Relaxed structures from a DFT study of Ta(NH2)(HI)I adsorbed on N-terminated ε-TaN(10-11)

They can include metastable forms and reference structures, such as a clean host or a free molecule. Learned potentials proposed many of the starting structures, and made any amorphous part.

A slab (H3I2N49Ta49), relaxed in rev-vdW-DF2 with the first 56 atoms held:
103
Lattice="10.7408 0 0 0 10.4199 0 0 0 27.5" pbc="T T F"
N 3.712 1.023 6
N 9.083 3.628 6
N 3.712 6.233 6
N 9.083 8.838 6
Ta 5.541 0 6.553
Ta 0.17 2.605 6.553
Ta 5.541 5.21 6.553
Ta 0.17 7.815 6.553
Ta 2.224 0 6.961
N 7.594 0.559 6.961
Ta 7.594 2.605 6.961
N 2.224 3.164 6.961
Ta 2.224 5.21 6.961
N 7.594 5.769 6.961
Ta 7.594 7.815 6.961
N 2.224 8.374 6.961
Ta 9.648 0 7.369
Ta 4.277 2.605 7.369
Ta 9.648 5.21 7.369
Ta 4.277 7.815 7.369
N 0.735 1.023 7.922
N 6.106 3.628 7.922
N 0.735 6.233 7.922
N 6.106 8.838 7.922
N 5.292 1.023 8.447
N 10.662 3.628 8.447
N 5.292 6.233 8.447
N 10.662 8.838 8.447
Ta 7.12 0 9
Ta 1.75 2.605 9
Ta 7.12 5.21 9
Ta 1.75 7.815 9
Ta 3.803 0 9.408
N 9.174 0.559 9.408
Ta 9.174 2.605 9.408
N 3.803 3.164 9.408
Ta 3.803 5.21 9.408
N 9.174 5.769 9.408
Ta 9.174 7.815 9.408
N 3.803 8.374 9.408
Ta 0.486 0 9.816
Ta 5.857 2.605 9.816
Ta 0.486 5.21 9.816
Ta 5.857 7.815 9.816
N 2.315 1.023 10.369
N 7.685 3.628 10.369
N 2.315 6.233 10.369
N 7.685 8.838 10.369
N 6.872 1.023 10.894
N 1.501 3.628 10.894
N 6.872 6.233 10.894
N 1.501 8.838 10.894
Ta 8.7 0 11.447
Ta 3.33 2.605 11.447
Ta 8.7 5.21 11.447
Ta 3.33 7.815 11.447
N 5.395 3.176 11.815
Ta 0.025 7.794 11.846
N 0.011 0.55 11.851
Ta 0.015 2.597 11.851
Ta 5.378 5.218 11.861
N 0.019 5.757 11.863
N 5.387 8.377 11.856
Ta 5.391 10.419 11.864
Ta 7.453 2.584 12.259
Ta 2.072 5.219 12.277
Ta 7.444 7.814 12.271
Ta 2.063 10.413 12.272
N 3.88 1.025 12.775
N 9.27 3.624 12.79
N 3.889 6.252 12.812
N 9.283 8.824 12.79
N 8.429 0.963 13.343
N 8.4 6.193 13.347
N 3.046 3.597 13.36
N 3.057 8.831 13.359
Ta 4.932 2.637 13.815
Ta 10.355 5.195 13.948
Ta 4.986 7.845 13.933
Ta 10.36 10.413 13.922
N 6.987 3.163 14.244
Ta 6.863 0.011 14.305
Ta 1.47 2.585 14.305
Ta 6.856 5.206 14.338
N 1.613 5.818 14.29
Ta 1.489 7.818 14.261
N 7.024 8.425 14.328
N 1.643 0.57 14.353
Ta 3.744 0.082 14.593
Ta 9.093 7.835 14.594
Ta 9.084 2.527 14.672
Ta 3.733 5.203 14.659
N 10.72 3.599 15.152
N 5.36 6.239 15.157
N 10.737 8.782 15.167
N 5.346 1.145 15.367
Ta 6.555 2.561 16.133
N 8.575 2.343 16.828
I 2.829 3.69 16.921
H 8.9 1.408 17.084
H 9.033 3.037 17.431
I 6.59 4.802 17.904
H 6.473 4.245 19.536

A slab (H3I2N49Ta49), relaxed in rev-vdW-DF2 with the first 56 atoms held:
103
Lattice="10.7408 0 0 0 10.4199 0 0 0 27.5" pbc="T T F"
N 3.712 1.023 6
N 9.083 3.628 6
N 3.712 6.233 6
N 9.083 8.838 6
Ta 5.541 0 6.553
Ta 0.17 2.605 6.553
Ta 5.541 5.21 6.553
Ta 0.17 7.815 6.553
Ta 2.224 0 6.961
N 7.594 0.559 6.961
Ta 7.594 2.605 6.961
N 2.224 3.164 6.961
Ta 2.224 5.21 6.961
N 7.594 5.769 6.961
Ta 7.594 7.815 6.961
N 2.224 8.374 6.961
Ta 9.648 0 7.369
Ta 4.277 2.605 7.369
Ta 9.648 5.21 7.369
Ta 4.277 7.815 7.369
N 0.735 1.023 7.922
N 6.106 3.628 7.922
N 0.735 6.233 7.922
N 6.106 8.838 7.922
N 5.292 1.023 8.447
N 10.662 3.628 8.447
N 5.292 6.233 8.447
N 10.662 8.838 8.447
Ta 7.12 0 9
Ta 1.75 2.605 9
Ta 7.12 5.21 9
Ta 1.75 7.815 9
Ta 3.803 0 9.408
N 9.174 0.559 9.408
Ta 9.174 2.605 9.408
N 3.803 3.164 9.408
Ta 3.803 5.21 9.408
N 9.174 5.769 9.408
Ta 9.174 7.815 9.408
N 3.803 8.374 9.408
Ta 0.486 0 9.816
Ta 5.857 2.605 9.816
Ta 0.486 5.21 9.816
Ta 5.857 7.815 9.816
N 2.315 1.023 10.369
N 7.685 3.628 10.369
N 2.315 6.233 10.369
N 7.685 8.838 10.369
N 6.872 1.023 10.894
N 1.501 3.628 10.894
N 6.872 6.233 10.894
N 1.501 8.838 10.894
Ta 8.7 0 11.447
Ta 3.33 2.605 11.447
Ta 8.7 5.21 11.447
Ta 3.33 7.815 11.447
N 0.022 0.568 11.809
N 5.378 8.363 11.848
Ta 0.014 2.607 11.86
N 5.392 3.148 11.866
Ta 5.397 5.187 11.85
N 0.018 5.772 11.856
Ta 0.02 7.81 11.859
Ta 5.388 10.408 11.857
Ta 7.452 2.615 12.286
Ta 2.079 5.219 12.267
Ta 7.426 7.802 12.262
Ta 2.081 10.397 12.27
N 3.896 1.01 12.82
N 9.268 3.639 12.819
N 3.917 6.227 12.791
N 9.242 8.83 12.767
N 3.051 3.608 13.327
N 8.424 6.217 13.345
N 8.41 0.996 13.374
N 3.056 8.794 13.374
Ta 10.287 0.023 13.806
Ta 4.999 2.607 13.943
Ta 10.361 5.245 13.933
Ta 4.983 7.808 13.927
Ta 6.83 10.382 14.248
N 1.591 0.567 14.272
Ta 1.504 2.612 14.259
N 7.017 3.208 14.32
Ta 6.87 5.209 14.274
N 1.657 5.834 14.319
Ta 1.494 7.833 14.316
N 6.999 8.363 14.338
Ta 3.734 5.227 14.596
Ta 9.09 7.874 14.58
Ta 9.156 2.6 14.679
Ta 3.688 10.4 14.71
N 5.402 0.968 15.142
N 0.052 3.641 15.128
N 5.372 6.176 15.17
N 10.68 8.936 15.289
Ta 0.927 0.031 16.176
N 2.957 0.567 16.713
H 3.219 1.556 16.816
I 9.331 1.299 17.392
H 3.412 0.043 17.468
I 1.362 8.392 18.194
H 0.485 8.658 19.612

A slab (H3I2N49Ta49), relaxed in rev-vdW-DF2 with the first 56 atoms held:
103
Lattice="10.7408 0 0 0 10.4199 0 0 0 27.5" pbc="T T F"
N 3.712 1.023 6
N 9.083 3.628 6
N 3.712 6.233 6
N 9.083 8.838 6
Ta 5.541 0 6.553
Ta 0.17 2.605 6.553
Ta 5.541 5.21 6.553
Ta 0.17 7.815 6.553
Ta 2.224 0 6.961
N 7.594 0.559 6.961
Ta 7.594 2.605 6.961
N 2.224 3.164 6.961
Ta 2.224 5.21 6.961
N 7.594 5.769 6.961
Ta 7.594 7.815 6.961
N 2.224 8.374 6.961
Ta 9.648 0 7.369
Ta 4.277 2.605 7.369
Ta 9.648 5.21 7.369
Ta 4.277 7.815 7.369
N 0.735 1.023 7.922
N 6.106 3.628 7.922
N 0.735 6.233 7.922
N 6.106 8.838 7.922
N 5.292 1.023 8.447
N 10.662 3.628 8.447
N 5.292 6.233 8.447
N 10.662 8.838 8.447
Ta 7.12 0 9
Ta 1.75 2.605 9
Ta 7.12 5.21 9
Ta 1.75 7.815 9
Ta 3.803 0 9.408
N 9.174 0.559 9.408
Ta 9.174 2.605 9.408
N 3.803 3.164 9.408
Ta 3.803 5.21 9.408
N 9.174 5.769 9.408
Ta 9.174 7.815 9.408
N 3.803 8.374 9.408
Ta 0.486 0 9.816
Ta 5.857 2.605 9.816
Ta 0.486 5.21 9.816
Ta 5.857 7.815 9.816
N 2.315 1.023 10.369
N 7.685 3.628 10.369
N 2.315 6.233 10.369
N 7.685 8.838 10.369
N 6.872 1.023 10.894
N 1.501 3.628 10.894
N 6.872 6.233 10.894
N 1.501 8.838 10.894
Ta 8.7 0 11.447
Ta 3.33 2.605 11.447
Ta 8.7 5.21 11.447
Ta 3.33 7.815 11.447
N 0.024 0.575 11.835
Ta 0.015 2.607 11.847
N 5.38 3.146 11.862
Ta 5.398 5.183 11.851
N 0.014 5.769 11.857
Ta 0.024 7.81 11.86
N 5.381 8.361 11.85
Ta 5.386 10.406 11.854
Ta 7.432 2.61 12.268
Ta 2.065 5.201 12.272
Ta 7.438 7.808 12.269
Ta 2.078 10.416 12.262
N 3.902 1.019 12.789
N 9.268 3.629 12.808
N 3.912 6.212 12.787
N 9.268 8.842 12.79
N 8.404 1.014 13.332
N 3.075 8.786 13.334
N 3.016 3.583 13.352
N 8.43 6.227 13.352
Ta 10.291 0.057 13.864
Ta 4.971 2.578 13.945
Ta 10.352 5.235 13.941
Ta 4.995 7.783 13.91
N 1.631 0.562 14.262
N 6.997 3.184 14.321
Ta 6.883 5.194 14.271
N 1.651 5.795 14.335
Ta 1.537 7.809 14.303
N 7.013 8.388 14.342
Ta 6.868 10.404 14.271
Ta 1.53 2.619 14.427
Ta 9.089 2.646 14.605
Ta 3.726 5.228 14.593
Ta 9.106 7.899 14.596
Ta 3.698 10.356 14.652
N 5.388 0.95 15.153
N 10.692 3.646 15.177
N 5.383 6.17 15.155
N 0.028 8.892 15.261
Ta 1.182 10.318 16.202
N 1.66 1.999 16.589
H 2.579 2.181 17.003
H 0.961 2.508 17.138
I 3.552 9.095 17.246
H 4.157 10.134 18.523
I 10.594 10.049 18.622

A slab (H3I2N49Ta49), relaxed in rev-vdW-DF2 with the first 56 atoms held:
103
Lattice="10.7408 0 0 0 10.4199 0 0 0 27.5" pbc="T T F"
N 3.712 1.023 6
N 9.083 3.628 6
N 3.712 6.233 6
N 9.083 8.838 6
Ta 5.541 0 6.553
Ta 0.17 2.605 6.553
Ta 5.541 5.21 6.553
Ta 0.17 7.815 6.553
Ta 2.224 0 6.961
N 7.594 0.559 6.961
Ta 7.594 2.605 6.961
N 2.224 3.164 6.961
Ta 2.224 5.21 6.961
N 7.594 5.769 6.961
Ta 7.594 7.815 6.961
N 2.224 8.374 6.961
Ta 9.648 0 7.369
Ta 4.277 2.605 7.369
Ta 9.648 5.21 7.369
Ta 4.277 7.815 7.369
N 0.735 1.023 7.922
N 6.106 3.628 7.922
N 0.735 6.233 7.922
N 6.106 8.838 7.922
N 5.292 1.023 8.447
N 10.662 3.628 8.447
N 5.292 6.233 8.447
N 10.662 8.838 8.447
Ta 7.12 0 9
Ta 1.75 2.605 9
Ta 7.12 5.21 9
Ta 1.75 7.815 9
Ta 3.803 0 9.408
N 9.174 0.559 9.408
Ta 9.174 2.605 9.408
N 3.803 3.164 9.408
Ta 3.803 5.21 9.408
N 9.174 5.769 9.408
Ta 9.174 7.815 9.408
N 3.803 8.374 9.408
Ta 0.486 0 9.816
Ta 5.857 2.605 9.816
Ta 0.486 5.21 9.816
Ta 5.857 7.815 9.816
N 2.315 1.023 10.369
N 7.685 3.628 10.369
N 2.315 6.233 10.369
N 7.685 8.838 10.369
N 6.872 1.023 10.894
N 1.501 3.628 10.894
N 6.872 6.233 10.894
N 1.501 8.838 10.894
Ta 8.7 0 11.447
Ta 3.33 2.605 11.447
Ta 8.7 5.21 11.447
Ta 3.33 7.815 11.447
N 5.38 3.156 11.847
N 0.019 5.766 11.829
Ta 5.389 10.402 11.843
N 0.008 0.56 11.859
Ta 0.028 2.596 11.867
Ta 5.388 5.201 11.853
Ta 0.017 7.807 11.856
N 5.389 8.363 11.861
Ta 2.062 0.002 12.27
Ta 7.427 2.6 12.264
Ta 2.079 5.196 12.277
Ta 7.447 7.824 12.273
N 3.907 1.014 12.786
N 9.259 3.616 12.782
N 3.899 6.226 12.802
N 9.271 8.85 12.808
N 3.051 3.589 13.332
N 3.045 8.818 13.332
N 8.402 0.997 13.356
N 8.421 6.216 13.353
Ta 4.974 2.605 13.924
Ta 10.297 5.243 13.859
Ta 4.988 7.813 13.94
Ta 10.328 10.417 13.922
Ta 6.833 0.004 14.259
N 1.646 0.55 14.32
N 6.999 3.17 14.341
Ta 6.858 5.19 14.301
N 1.62 5.799 14.345
Ta 1.481 7.846 14.271
N 6.981 8.429 14.281
Ta 1.593 2.595 14.356
Ta 3.698 0.046 14.604
Ta 9.043 2.64 14.586
Ta 3.74 5.169 14.674
Ta 9.095 7.786 14.679
N 5.378 6.214 15.139
N 5.354 0.983 15.17
N 0.008 8.805 15.151
N 10.632 3.699 15.275
H 9.908 1.144 15.446
Ta 1.239 4.855 16.136
N 3.135 5.47 16.846
H 3.432 6.439 17.012
I 8.17 6.42 16.969
I 1.83 2.344 17.415
H 3.68 4.86 17.463

A slab (H3I2N49Ta49), relaxed in rev-vdW-DF2 with the first 56 atoms held:
103
Lattice="10.7408 0 0 0 10.4199 0 0 0 27.5" pbc="T T F"
N 3.712 1.023 6
N 9.083 3.628 6
N 3.712 6.233 6
N 9.083 8.838 6
Ta 5.541 0 6.553
Ta 0.17 2.605 6.553
Ta 5.541 5.21 6.553
Ta 0.17 7.815 6.553
Ta 2.224 0 6.961
N 7.594 0.559 6.961
Ta 7.594 2.605 6.961
N 2.224 3.164 6.961
Ta 2.224 5.21 6.961
N 7.594 5.769 6.961
Ta 7.594 7.815 6.961
N 2.224 8.374 6.961
Ta 9.648 0 7.369
Ta 4.277 2.605 7.369
Ta 9.648 5.21 7.369
Ta 4.277 7.815 7.369
N 0.735 1.023 7.922
N 6.106 3.628 7.922
N 0.735 6.233 7.922
N 6.106 8.838 7.922
N 5.292 1.023 8.447
N 10.662 3.628 8.447
N 5.292 6.233 8.447
N 10.662 8.838 8.447
Ta 7.12 0 9
Ta 1.75 2.605 9
Ta 7.12 5.21 9
Ta 1.75 7.815 9
Ta 3.803 0 9.408
N 9.174 0.559 9.408
Ta 9.174 2.605 9.408
N 3.803 3.164 9.408
Ta 3.803 5.21 9.408
N 9.174 5.769 9.408
Ta 9.174 7.815 9.408
N 3.803 8.374 9.408
Ta 0.486 0 9.816
Ta 5.857 2.605 9.816
Ta 0.486 5.21 9.816
Ta 5.857 7.815 9.816
N 2.315 1.023 10.369
N 7.685 3.628 10.369
N 2.315 6.233 10.369
N 7.685 8.838 10.369
N 6.872 1.023 10.894
N 1.501 3.628 10.894
N 6.872 6.233 10.894
N 1.501 8.838 10.894
Ta 8.7 0 11.447
Ta 3.33 2.605 11.447
Ta 8.7 5.21 11.447
Ta 3.33 7.815 11.447
N 0.02 5.788 11.806
Ta 5.391 10.407 11.849
N 0.011 0.549 11.864
Ta 0.024 2.591 11.859
N 5.384 3.166 11.859
Ta 5.386 5.204 11.853
Ta 0.014 7.815 11.859
N 5.384 8.366 11.858
Ta 7.444 2.605 12.268
Ta 2.076 5.201 12.251
Ta 7.444 7.823 12.271
Ta 2.067 10.415 12.265
N 3.902 1.019 12.79
N 9.275 3.625 12.808
N 3.91 6.228 12.802
N 9.262 8.838 12.822
N 8.416 6.217 13.317
N 3.034 8.812 13.342
N 8.421 1.004 13.373
N 3.034 3.589 13.354
Ta 4.959 2.629 13.928
Ta 10.346 5.21 13.861
Ta 4.978 7.821 13.944
Ta 10.356 10.409 13.943
N 1.631 5.78 14.24
N 1.63 0.59 14.318
Ta 1.468 2.603 14.286
N 6.969 3.21 14.284
Ta 6.914 5.213 14.342
Ta 1.492 7.794 14.277
N 6.985 8.408 14.305
Ta 6.85 10.414 14.265
Ta 3.718 0.04 14.594
Ta 3.71 5.248 14.629
Ta 9.027 2.627 14.665
Ta 9.056 7.753 14.672
N 0 8.768 15.145
N 5.368 0.985 15.159
N 5.362 6.196 15.177
N 0.05 3.627 15.32
Ta 9.678 4.992 16.429
N 8.549 3.176 16.734
H 7.55 3.17 16.959
H 9.03 2.58 17.422
I 8.213 7.229 17.387
I 1.278 5.85 17.604
H 9.097 8.23 18.563
